Relaxed structures from a DFT study of Al on Si's site next to Sn on Si's site in Si (Fd-3m)

They can include metastable forms and reference structures, such as a clean host or a free molecule. Learned potentials proposed many of the starting structures, and made any amorphous part.

A periodic cell (AlSi254Sn, net moment 1 μB), relaxed in HSE06:
256
Lattice="-10.8781 10.8781 10.8781 10.8781 -10.8781 10.8781 10.8781 10.8781 -10.8781" pbc="T T T"
Si 9.518 9.52 -9.519
Si 10.884 8.166 -8.16
Si 8.158 10.878 -8.16
Si 9.526 6.81 -6.8
Si 6.8 14.951 -6.795
Si 8.148 8.16 -5.451
Si 5.44 5.443 -5.437
Si 13.597 8.157 -5.441
Si 8.159 13.593 -5.438
Si 5.442 16.287 -5.41
Si 4.081 4.099 -4.06
Si 9.52 4.08 -4.078
Si 6.797 6.802 -4.079
Si 12.234 6.797 -4.086
Si 4.077 9.518 -4.08
Si 9.498 9.521 -4.098
Si 6.787 12.237 -4.087
Si 4.077 14.939 -4.059
Si 5.44 2.722 -2.715
Si 16.318 2.72 -2.72
Si 8.154 5.438 -2.721
Si 13.591 5.418 -2.741
Si 2.718 5.452 -2.707
Si 5.437 8.16 -2.718
Si 10.848 8.155 -2.749
Si 2.719 10.877 -2.719
Si 8.141 10.878 -2.735
Si 5.438 13.586 -2.709
Si 2.72 16.302 -2.702
Si 4.078 1.361 -1.36
Si 14.958 1.36 -1.361
Si 6.797 4.079 -1.356
Si 12.234 4.073 -1.361
Si 4.079 6.807 -1.352
Si 9.512 6.797 -1.362
Si 14.951 6.772 -1.387
Si 1.36 9.517 -1.361
Si 6.796 9.519 -1.36
Si 12.19 9.524 -1.402
Si 4.078 12.231 -1.352
Si 9.493 12.239 -1.382
Si 6.795 14.958 -1.358
Si 9.526 1.359 -1.349
Si 1.361 14.949 -1.348
Si 13.464 8.06 -0.098
Si -0.001 0.001 -0.001
Si 10.884 -0.001 0.007
Si 16.313 0.001 0.004
Si 2.718 2.72 -0.001
Si 8.148 2.708 0.001
Si 13.597 2.717 -0.002
Si -0.001 5.439 -0.001
Si 5.437 5.44 0.002
Si 10.849 5.409 -0.004
Si 16.309 5.441 0.008
Si 2.718 8.163 0.004
Si 8.156 8.158 0
Si 0.002 10.879 -0.002
Si 5.44 10.876 0.004
Si 10.843 10.885 -0.028
Si 2.721 13.592 0.007
Si 0.011 16.328 0.001
Si 4.077 -1.358 1.359
Si 9.518 -1.36 1.361
Si 14.955 -1.36 1.362
Si 1.363 1.357 1.358
Si 6.791 1.353 1.361
Si 12.24 1.36 1.363
Si 17.678 1.36 1.359
Si -1.347 4.067 1.358
Si 4.077 4.079 1.359
Si 9.498 4.061 1.362
Si 14.955 4.074 1.362
Si 1.36 6.798 1.359
Si 6.796 6.798 1.36
Si 12.19 6.757 1.365
Si -1.354 9.521 1.362
Si 4.08 9.52 1.361
Si 9.515 9.518 1.359
Si 1.36 12.236 1.363
Si 6.799 12.239 1.361
Si -1.341 14.978 1.362
Si 4.08 14.957 1.361
Si 1.367 17.684 1.361
Si 5.435 -2.715 2.72
Si 10.877 -2.72 2.721
Si 2.72 0 2.719
Si 8.158 -0.001 2.719
Si 13.598 0 2.719
Si 0.007 2.712 2.721
Si 5.432 2.714 2.718
Si 10.877 2.718 2.719
Si 16.318 2.717 2.72
Si -2.699 5.418 2.726
Si 2.719 5.44 2.718
Si 8.141 5.424 2.719
Si 13.597 5.434 2.72
Si 10.843 8.131 2.727
Si 0.002 8.157 2.72
Si 5.44 8.162 2.717
Si -2.715 10.879 2.72
Si 2.719 10.878 2.719
Si 8.157 10.878 2.719
Si 0.001 13.599 2.719
Si 5.439 13.599 2.721
Si -2.705 16.335 2.719
Si 2.72 16.318 2.719
Si 4.08 -4.08 4.079
Si 9.519 -4.082 4.08
Si 14.956 -4.079 4.08
Si 1.362 -1.357 4.079
Si 6.8 -1.361 4.079
Si 12.241 -1.361 4.076
Si 17.669 -1.359 4.072
Si -1.359 1.358 4.078
Si 4.076 1.358 4.079
Si 9.519 1.359 4.078
Si 14.954 1.36 4.077
Si 1.361 4.079 4.078
Si 6.787 4.071 4.078
Si 12.235 4.078 4.082
Si -1.353 6.797 4.083
Si 4.078 6.806 4.072
Si 9.493 6.777 4.08
Si 14.952 6.756 4.127
Si 12.182 9.43 4.134
Si -4.037 9.524 4.127
Si 1.36 9.521 4.077
Si 6.799 9.519 4.08
Si -1.359 12.241 4.082
Si 4.081 12.235 4.076
Si -4.057 14.982 4.08
Si 1.361 14.957 4.078
Si 5.439 -5.439 5.44
Si 8.159 -2.72 5.44
Si 13.596 -2.72 5.44
Si -0.001 0 5.438
Si 5.44 0.001 5.437
Si 10.885 0.001 5.432
Si 16.31 -0.001 5.433
Si 2.72 2.721 5.438
Si 8.16 2.721 5.435
Si 13.598 2.718 5.44
Si 0.004 5.438 5.44
Si 5.438 5.45 5.427
Si 10.875 5.438 5.442
Si 2.721 8.166 5.433
Si 8.154 8.158 5.441
Si 0.001 10.878 5.44
Si 5.439 10.879 5.44
Si -2.718 13.6 5.442
Si 2.718 13.59 5.432
Si -0.001 16.316 5.435
Si 13.59 8.131 5.474
Si -2.69 8.155 5.469
Si -5.412 10.885 5.474
Si 10.859 10.86 5.458
Si 6.797 -4.077 6.802
Si 12.237 -4.082 6.798
Si 4.077 -1.357 6.793
Si 9.531 -1.361 6.786
Si 1.357 1.363 6.797
Si 6.8 1.364 6.792
Si 12.239 1.359 6.798
Si -1.361 4.08 6.797
Si 4.077 4.1 6.78
Si 9.517 4.078 6.8
Si -4.077 6.797 6.805
Si 1.361 6.81 6.791
Si 6.795 6.801 6.799
Si 12.236 6.777 6.824
Si -6.799 9.518 6.802
Si -1.341 9.521 6.819
Si 4.08 9.52 6.799
Si 9.498 9.517 6.819
Si -4.057 12.239 6.824
Si 1.361 12.236 6.798
Si 6.801 12.239 6.798
Si 4.081 14.945 6.786
Si 8.18 0.007 8.137
Si 5.442 2.749 8.129
Si 2.72 5.456 8.143
Si 8.158 -5.438 8.159
Si 5.431 -2.712 8.161
Si 10.877 -2.72 8.158
Si 2.719 0.001 8.154
Si -0.003 2.722 8.157
Si 10.882 2.721 8.157
Si -2.718 5.438 8.163
Si 8.16 5.444 8.157
Si -5.439 8.158 8.161
Si 0.011 8.16 8.169
Si 5.437 8.16 8.16
Si 10.876 8.158 8.163
Si -8.159 10.878 8.16
Si -2.705 10.878 8.176
Si 2.72 10.878 8.159
Si 8.145 10.879 8.172
Si -0.001 13.593 8.157
Si 9.519 -9.517 9.516
Si 6.797 -6.795 9.52
Si 12.237 -6.799 9.516
Si 9.515 -4.077 9.52
Si 6.826 -1.353 9.491
Si 4.074 1.408 9.476
Si 9.525 1.364 9.517
Si 1.358 4.104 9.496
Si 6.801 4.086 9.516
Si -6.799 6.798 9.521
Si -1.36 6.802 9.52
Si 4.079 6.801 9.518
Si 9.518 6.801 9.522
Si -9.52 9.519 9.518
Si -4.079 9.519 9.52
Si 1.367 9.52 9.526
Si 6.791 9.518 9.526
Si 5.537 0.134 10.779
Si 8.159 -8.158 10.878
Si 8.156 -2.712 10.886
Si -2.724 2.722 10.877
Si 8.188 2.749 10.875
Si 2.712 2.755 10.851
Si -5.441 5.44 10.88
Si -0.002 5.443 10.877
Si 5.439 5.442 10.878
Si -8.157 8.162 10.877
Si -2.721 8.16 10.88
Si 2.721 8.158 10.882
Si 8.157 8.16 10.88
Si -5.443 10.876 10.877
Si 1.305 1.414 12.149
Si 6.826 -4.106 12.244
Sn 4.117 -1.397 12.2
Si 6.841 1.408 12.243
Si -1.379 4.099 12.236
Si 4.08 4.083 12.237
Si -4.087 6.807 12.238
Si 1.359 6.799 12.239
Si 6.799 6.801 12.238
Si -0.019 2.738 13.579
Si 5.466 2.755 13.605
Si 2.72 5.441 13.597
Si -2.733 5.452 13.599
Si 5.435 8.158 13.596
Si 5.537 -2.818 13.732
Al 2.558 0.16 13.758
Si -1.348 1.352 14.95
Si 4.168 1.415 15.012
Si -4.077 4.079 14.958
Si 1.367 4.068 14.95
Si -2.713 2.715 16.313
Si 2.738 2.739 16.336
Si 0.004 5.433 16.313
Si 1.367 1.353 17.665
Si -1.358 4.077 17.675
Si 0.004 2.715 19.03

A periodic cell (AlSi254Sn, charge -1), relaxed in HSE06:
256
Lattice="-10.8781 10.8781 10.8781 10.8781 -10.8781 10.8781 10.8781 10.8781 -10.8781" pbc="T T T"
Si 9.518 9.519 -9.519
Si 10.883 8.164 -8.159
Si 8.158 10.878 -8.159
Si 9.524 6.807 -6.8
Si 5.439 5.439 -5.436
Si 8.15 8.16 -5.448
Si 8.158 13.595 -5.439
Si 5.437 16.297 -5.419
Si 9.518 4.079 -4.08
Si 6.797 6.8 -4.08
Si 12.235 6.796 -4.082
Si 4.078 9.518 -4.079
Si 9.502 9.519 -4.093
Si 6.79 12.236 -4.086
Si 4.079 14.943 -4.063
Si 4.074 4.11 -4.049
Si 13.598 5.408 -2.751
Si 5.439 2.722 -2.719
Si 8.156 5.439 -2.72
Si 2.72 5.46 -2.698
Si 5.439 8.16 -2.717
Si 10.858 8.16 -2.739
Si 2.719 10.878 -2.719
Si 8.146 10.879 -2.731
Si 5.438 13.589 -2.711
Si 2.718 16.305 -2.707
Si 9.524 1.358 -1.351
Si 14.956 1.36 -1.359
Si 1.359 4.08 -1.36
Si 6.797 4.078 -1.358
Si 12.235 4.077 -1.362
Si 9.515 6.798 -1.36
Si 14.95 6.758 -1.4
Si 1.359 9.519 -1.36
Si 6.799 9.518 -1.36
Si 12.207 9.515 -1.383
Si 4.079 12.232 -1.353
Si 9.503 12.233 -1.374
Si 1.361 14.951 -1.351
Si 6.797 14.956 -1.358
Si 4.079 6.813 -1.346
Si 13.515 8.055 -0.103
Si 10.883 -0.001 0.006
Si 16.309 0.001 0.008
Si 2.72 2.719 -0.002
Si 8.15 2.711 0.001
Si 13.597 2.72 -0.001
Si 0.001 5.437 0
Si 5.439 5.441 0.002
Si 10.858 5.419 0.002
Si 2.718 8.166 0.008
Si 8.161 8.161 0.003
Si -0.001 10.879 -0.001
Si 5.441 10.876 0.003
Si 10.861 10.891 -0.014
Si 2.72 13.593 0.006
Si 0.009 16.325 0.001
Si 4.076 -1.357 1.359
Si 9.518 -1.36 1.361
Si 14.954 -1.361 1.363
Si 1.366 1.353 1.358
Si 6.792 1.353 1.36
Si 12.24 1.361 1.362
Si 17.677 1.36 1.361
Si -1.339 4.058 1.36
Si 4.078 4.079 1.359
Si 9.502 4.065 1.36
Si 14.957 4.079 1.36
Si 1.359 6.799 1.361
Si 6.799 6.799 1.36
Si 12.207 6.775 1.357
Si -1.36 9.519 1.36
Si 4.08 9.521 1.363
Si 9.523 9.52 1.361
Si 1.358 12.236 1.362
Si 6.801 12.238 1.361
Si -1.346 14.973 1.36
Si 4.08 14.957 1.361
Si 1.366 17.683 1.36
Si 5.431 -2.712 2.721
Si 2.721 -0.002 2.72
Si 8.158 0 2.72
Si 13.599 0.001 2.718
Si 0.013 2.706 2.72
Si 5.433 2.714 2.719
Si 10.878 2.721 2.72
Si 16.318 2.72 2.72
Si -2.689 5.408 2.719
Si 2.719 5.439 2.719
Si 8.146 5.427 2.721
Si 13.599 5.443 2.718
Si 10.861 8.145 2.732
Si -0.001 8.158 2.72
Si 5.441 8.162 2.718
Si 2.719 10.876 2.718
Si 8.162 10.879 2.721
Si -0.002 13.598 2.72
Si 5.44 13.597 2.719
Si -2.708 16.33 2.721
Si 2.72 16.317 2.72
Si 4.078 -4.079 4.08
Si 9.517 -4.08 4.08
Si 1.361 -1.358 4.081
Si 6.798 -1.359 4.08
Si 12.244 -1.362 4.073
Si 17.67 -1.36 4.073
Si -1.358 1.358 4.08
Si 4.077 1.358 4.081
Si 9.52 1.36 4.077
Si 14.955 1.361 4.077
Si -4.077 4.077 4.082
Si 1.362 4.077 4.08
Si 6.79 4.073 4.078
Si 12.238 4.083 4.079
Si -1.358 6.796 4.082
Si 4.079 6.805 4.073
Si 9.503 6.784 4.075
Si 14.96 6.775 4.11
Si -4.056 9.515 4.11
Si 1.358 9.52 4.077
Si 6.802 9.519 4.08
Si 12.169 9.473 4.147
Si -1.364 12.237 4.079
Si 4.081 12.231 4.073
Si -4.065 14.973 4.075
Si 1.359 14.955 4.077
Si 2.719 -2.721 5.44
Si 8.16 -2.72 5.438
Si 13.598 -2.721 5.439
Si 0 0 5.441
Si 5.44 0.001 5.44
Si 10.891 0.001 5.426
Si 16.311 -0.001 5.434
Si 2.719 2.719 5.441
Si 8.158 2.72 5.437
Si 13.597 2.721 5.439
Si 0.002 5.439 5.44
Si 5.438 5.447 5.43
Si 10.877 5.441 5.44
Si 2.72 8.164 5.434
Si 8.158 8.158 5.442
Si -0.002 10.878 5.439
Si 5.44 10.877 5.439
Si -2.721 13.599 5.44
Si 2.719 13.584 5.426
Si -0.001 16.317 5.437
Si 5.439 16.315 5.438
Si 13.584 8.145 5.456
Si -2.7 8.16 5.459
Si -5.426 10.891 5.456
Si 10.844 10.859 5.473
Si 9.519 -6.8 6.798
Si 6.798 -4.079 6.799
Si 12.237 -4.08 6.8
Si 4.078 -1.359 6.799
Si 9.539 -1.359 6.778
Si 1.36 1.359 6.803
Si 6.801 1.362 6.796
Si 12.24 1.36 6.797
Si -1.36 4.079 6.799
Si 4.079 4.095 6.785
Si 9.519 4.08 6.798
Si -4.079 6.798 6.802
Si 1.361 6.807 6.793
Si 6.797 6.8 6.798
Si 12.242 6.785 6.814
Si -1.346 9.519 6.815
Si 4.08 9.519 6.799
Si 9.488 9.523 6.829
Si -4.065 12.233 6.814
Si 1.359 12.236 6.797
Si 6.799 12.238 6.8
Si 4.078 14.936 6.778
Si 8.189 -0.001 8.128
Si 5.437 2.74 8.139
Si 2.718 5.452 8.147
Si 8.159 -5.44 8.158
Si 5.438 -2.719 8.159
Si 10.879 -2.72 8.157
Si 2.721 -0.002 8.162
Si -0.001 2.72 8.16
Si 10.88 2.72 8.159
Si -2.72 5.439 8.161
Si 8.158 5.441 8.159
Si -5.442 8.161 8.156
Si 0.009 8.16 8.167
Si 5.437 8.158 8.161
Si 10.875 8.158 8.159
Si -2.708 10.879 8.171
Si 2.72 10.878 8.159
Si 8.137 10.877 8.18
Si -0.001 13.595 8.158
Si 5.439 13.596 8.157
Si 9.517 -9.518 9.518
Si 6.798 -6.799 9.519
Si 9.518 -4.079 9.519
Si 6.839 -1.353 9.478
Si 4.082 1.39 9.495
Si 9.521 1.362 9.516
Si 1.364 4.095 9.504
Si 6.799 4.082 9.518
Si -6.799 6.799 9.518
Si -1.359 6.8 9.52
Si 4.079 6.798 9.519
Si 9.519 6.8 9.52
Si -4.08 9.518 9.518
Si 1.366 9.518 9.525
Si 6.785 9.518 9.532
Si -6.8 12.238 9.516
Si 5.542 0.082 10.775
Si 8.16 -8.16 10.878
Si 5.438 -5.439 10.879
Si 8.158 -2.719 10.879
Si -2.72 2.722 10.878
Si 2.706 2.736 10.864
Si 8.178 2.74 10.88
Si -5.441 5.441 10.878
Si -0.003 5.439 10.878
Si 5.436 5.436 10.881
Si -8.157 8.162 10.876
Si -2.722 8.16 10.878
Si 2.721 8.156 10.882
Si 8.156 8.158 10.88
Si -10.878 10.877 10.877
Si -5.443 10.876 10.876
Si 6.839 -4.12 12.245
Sn 4.077 -1.357 12.241
Si 1.291 1.428 12.193
Si 6.822 1.39 12.235
Si -1.39 4.11 12.243
Si 4.077 4.074 12.24
Si -4.093 6.812 12.238
Si 1.359 6.796 12.239
Si 6.798 6.798 12.238
Si 8.154 -0.002 13.596
Si 5.452 2.736 13.611
Si -0.035 2.754 13.579
Si 2.718 5.435 13.599
Si -2.741 5.46 13.597
Si 0 8.157 13.597
Si 5.435 8.156 13.596
Si 5.542 -2.823 13.68
Al 2.595 0.125 13.722
Si -1.352 1.359 14.957
Si 4.124 1.428 15.026
Si -4.079 4.08 14.958
Si 1.36 4.071 14.957
Si 4.078 6.796 14.958
Si -2.717 2.716 16.314
Si 0.003 5.436 16.314
Si 2.738 2.754 16.352
Si 4.077 -1.358 17.672
Si 1.36 1.359 17.669
Si 2.718 0.001 19.033
Si 0.003 2.716 19.034
Si 1.359 -1.359 20.394

A periodic cell (AlSi254Sn, net moment 1 μB), relaxed in DD-r2SCAN (8.5% exact exchange):
256
Lattice="-10.8755 10.8755 10.8755 10.8755 -10.8755 10.8755 10.8755 10.8755 -10.8755" pbc="T T T"
Si 9.516 9.518 -9.516
Si 10.881 8.163 -8.158
Si 8.156 10.875 -8.157
Si 9.523 6.808 -6.798
Si 6.798 14.947 -6.793
Si 5.439 5.442 -5.436
Si 8.146 8.157 -5.449
Si 13.593 8.155 -5.44
Si 8.157 13.59 -5.437
Si 5.44 16.284 -5.409
Si 4.08 4.098 -4.059
Si 9.517 4.079 -4.077
Si 6.795 6.8 -4.078
Si 12.231 6.795 -4.085
Si 4.076 9.515 -4.078
Si 9.496 9.518 -4.097
Si 6.786 12.233 -4.086
Si 4.076 14.935 -4.059
Si 5.439 2.721 -2.715
Si 16.313 2.719 -2.719
Si 8.152 5.436 -2.72
Si 13.587 5.416 -2.74
Si 2.718 5.451 -2.706
Si 5.436 8.158 -2.718
Si 10.846 8.153 -2.748
Si 2.719 10.875 -2.718
Si 8.139 10.875 -2.734
Si 5.436 13.583 -2.708
Si 2.719 16.298 -2.702
Si 4.077 1.36 -1.359
Si 14.954 1.359 -1.36
Si 6.795 4.078 -1.356
Si 12.231 4.072 -1.361
Si 4.078 6.805 -1.351
Si 9.509 6.795 -1.362
Si 14.947 6.769 -1.387
Si 1.359 9.515 -1.36
Si 6.795 9.516 -1.36
Si 12.189 9.52 -1.4
Si 4.077 12.228 -1.352
Si 9.492 12.235 -1.381
Si 6.793 14.954 -1.358
Si 9.523 1.358 -1.348
Si 1.36 14.946 -1.348
Si 13.465 8.06 -0.097
Si -0.001 0.001 0
Si 10.881 -0.001 0.007
Si 16.308 0.001 0.004
Si 2.718 2.719 0
Si 8.146 2.707 0.001
Si 13.593 2.717 -0.001
Si -0.001 5.437 0
Si 5.436 5.439 0.002
Si 10.846 5.409 -0.003
Si 16.306 5.44 0.007
Si 2.718 8.161 0.004
Si 8.154 8.156 0
Si 0.002 10.876 -0.001
Si 5.438 10.873 0.004
Si 10.842 10.883 -0.026
Si 2.72 13.589 0.007
Si 8.152 13.596 -0.001
Si 0.011 16.324 0.001
Si 4.076 -1.358 1.359
Si 9.516 -1.36 1.361
Si 14.952 -1.36 1.361
Si 1.362 1.356 1.358
Si 6.79 1.352 1.361
Si 12.236 1.359 1.362
Si 17.673 1.359 1.359
Si -1.347 4.065 1.358
Si 4.076 4.078 1.359
Si 9.496 4.06 1.362
Si 14.951 4.073 1.362
Si 1.359 6.796 1.359
Si 6.795 6.796 1.36
Si 12.189 6.756 1.363
Si -1.354 9.518 1.362
Si 4.078 9.518 1.361
Si 9.513 9.515 1.359
Si 1.359 12.233 1.362
Si 6.797 12.236 1.36
Si -1.341 14.973 1.362
Si 4.078 14.953 1.361
Si 1.366 17.68 1.361
Si 5.433 -2.715 2.72
Si 10.874 -2.719 2.72
Si 2.719 -0.001 2.719
Si 8.156 -0.001 2.719
Si 13.594 0 2.719
Si 0.007 2.711 2.72
Si 5.431 2.713 2.718
Si 10.874 2.717 2.719
Si 16.314 2.717 2.72
Si -2.698 5.416 2.726
Si 2.719 5.438 2.718
Si 8.139 5.423 2.719
Si 13.594 5.434 2.719
Si 10.842 8.13 2.726
Si 0.002 8.155 2.72
Si 5.438 8.16 2.717
Si -2.715 10.876 2.719
Si 2.718 10.875 2.719
Si 8.155 10.875 2.719
Si 0.001 13.595 2.719
Si 5.438 13.595 2.72
Si -2.704 16.33 2.719
Si 2.719 16.314 2.719
Si 4.079 -4.079 4.078
Si 9.516 -4.081 4.079
Si 14.953 -4.078 4.079
Si 1.361 -1.357 4.078
Si 6.797 -1.36 4.078
Si 12.238 -1.361 4.075
Si 17.665 -1.359 4.071
Si -1.359 1.358 4.077
Si 4.075 1.357 4.078
Si 9.516 1.358 4.077
Si 14.951 1.359 4.077
Si 1.361 4.077 4.077
Si 6.786 4.07 4.077
Si 12.232 4.077 4.081
Si -1.353 6.795 4.082
Si 4.077 6.804 4.071
Si 9.492 6.775 4.079
Si 14.949 6.756 4.124
Si 12.18 9.431 4.133
Si -4.038 9.52 4.124
Si 1.359 9.519 4.077
Si 6.797 9.517 4.079
Si -1.359 12.237 4.081
Si 4.08 12.232 4.075
Si -4.057 14.978 4.079
Si 1.36 14.953 4.077
Si 5.437 -5.438 5.438
Si 8.157 -2.719 5.438
Si 13.593 -2.719 5.439
Si -0.001 0 5.437
Si 5.439 0.001 5.436
Si 10.882 0.001 5.431
Si 16.306 -0.001 5.432
Si 2.719 2.72 5.437
Si 8.157 2.72 5.434
Si 13.594 2.717 5.439
Si 0.004 5.436 5.439
Si 5.436 5.448 5.426
Si 10.873 5.436 5.44
Si 2.72 8.163 5.432
Si 8.152 8.155 5.44
Si 0.001 10.875 5.439
Si 5.438 10.876 5.439
Si -2.718 13.597 5.44
Si 2.717 13.587 5.431
Si -0.002 16.312 5.434
Si 13.586 8.13 5.471
Si -2.69 8.153 5.467
Si -5.412 10.883 5.471
Si 10.855 10.858 5.458
Si 6.795 -4.077 6.8
Si 12.234 -4.081 6.797
Si 4.075 -1.357 6.792
Si 9.528 -1.361 6.785
Si 1.356 1.362 6.796
Si 6.798 1.363 6.791
Si 12.236 1.358 6.797
Si -1.361 4.079 6.796
Si 4.076 4.098 6.779
Si 9.515 4.077 6.798
Si -4.076 6.795 6.804
Si 1.36 6.808 6.79
Si 6.793 6.799 6.797
Si 12.234 6.775 6.821
Si -6.797 9.515 6.8
Si -1.341 9.518 6.817
Si 4.078 9.517 6.797
Si 9.496 9.514 6.817
Si -4.057 12.235 6.821
Si 1.36 12.233 6.797
Si 6.799 12.235 6.797
Si 4.079 14.941 6.785
Si 8.177 0.007 8.135
Si 5.441 2.748 8.128
Si 2.719 5.454 8.142
Si 8.155 -5.437 8.158
Si 5.43 -2.712 8.159
Si 10.875 -2.719 8.156
Si 2.718 0 8.153
Si -0.003 2.721 8.155
Si 10.879 2.72 8.156
Si -2.718 5.436 8.161
Si 8.158 5.442 8.155
Si -5.438 8.156 8.159
Si 0.011 8.157 8.167
Si 5.436 8.158 8.158
Si 10.873 8.155 8.161
Si -8.157 10.875 8.158
Si -2.704 10.875 8.174
Si 2.719 10.875 8.157
Si 8.143 10.876 8.17
Si -0.002 13.59 8.156
Si 9.516 -9.516 9.514
Si 6.795 -6.795 9.518
Si 12.234 -6.798 9.514
Si 9.513 -4.077 9.518
Si 6.825 -1.354 9.488
Si 4.074 1.405 9.475
Si 9.522 1.363 9.514
Si 1.358 4.102 9.494
Si 6.799 4.085 9.514
Si -6.798 6.796 9.518
Si -1.36 6.8 9.518
Si 4.078 6.799 9.516
Si 9.516 6.799 9.52
Si -9.517 9.517 9.516
Si -4.078 9.516 9.518
Si 1.366 9.517 9.523
Si 6.789 9.515 9.524
Si 5.534 0.129 10.779
Si 2.711 2.752 10.849
Si 8.157 -8.156 10.875
Si 8.154 -2.712 10.883
Si 8.185 2.748 10.872
Si -5.44 5.439 10.877
Si -0.003 5.442 10.874
Si 5.438 5.44 10.875
Si -8.155 8.16 10.875
Si -2.72 8.158 10.877
Si 2.721 8.156 10.879
Si 8.155 8.158 10.877
Si -5.442 10.873 10.875
Si 1.304 1.414 12.15
Si 6.825 -4.106 12.241
Sn 4.109 -1.391 12.204
Si 6.838 1.405 12.239
Si -1.38 4.098 12.233
Si 4.078 4.081 12.235
Si -4.087 6.805 12.235
Si 1.358 6.797 12.236
Si 6.797 6.799 12.235
Si -0.02 2.739 13.577
Si 5.464 2.752 13.602
Si 2.719 5.439 13.594
Si -2.732 5.451 13.595
Si 5.434 8.156 13.592
Si 5.534 -2.816 13.723
Al 2.562 0.156 13.751
Si -1.349 1.352 14.947
Si 1.366 4.068 14.947
Si 4.163 1.414 15.009
Si -4.077 4.078 14.954
Si -2.714 2.715 16.309
Si 2.736 2.739 16.334
Si 0.004 5.432 16.309
Si 1.366 1.352 17.662
Si -1.357 4.076 17.67
Si 0.004 2.715 19.027
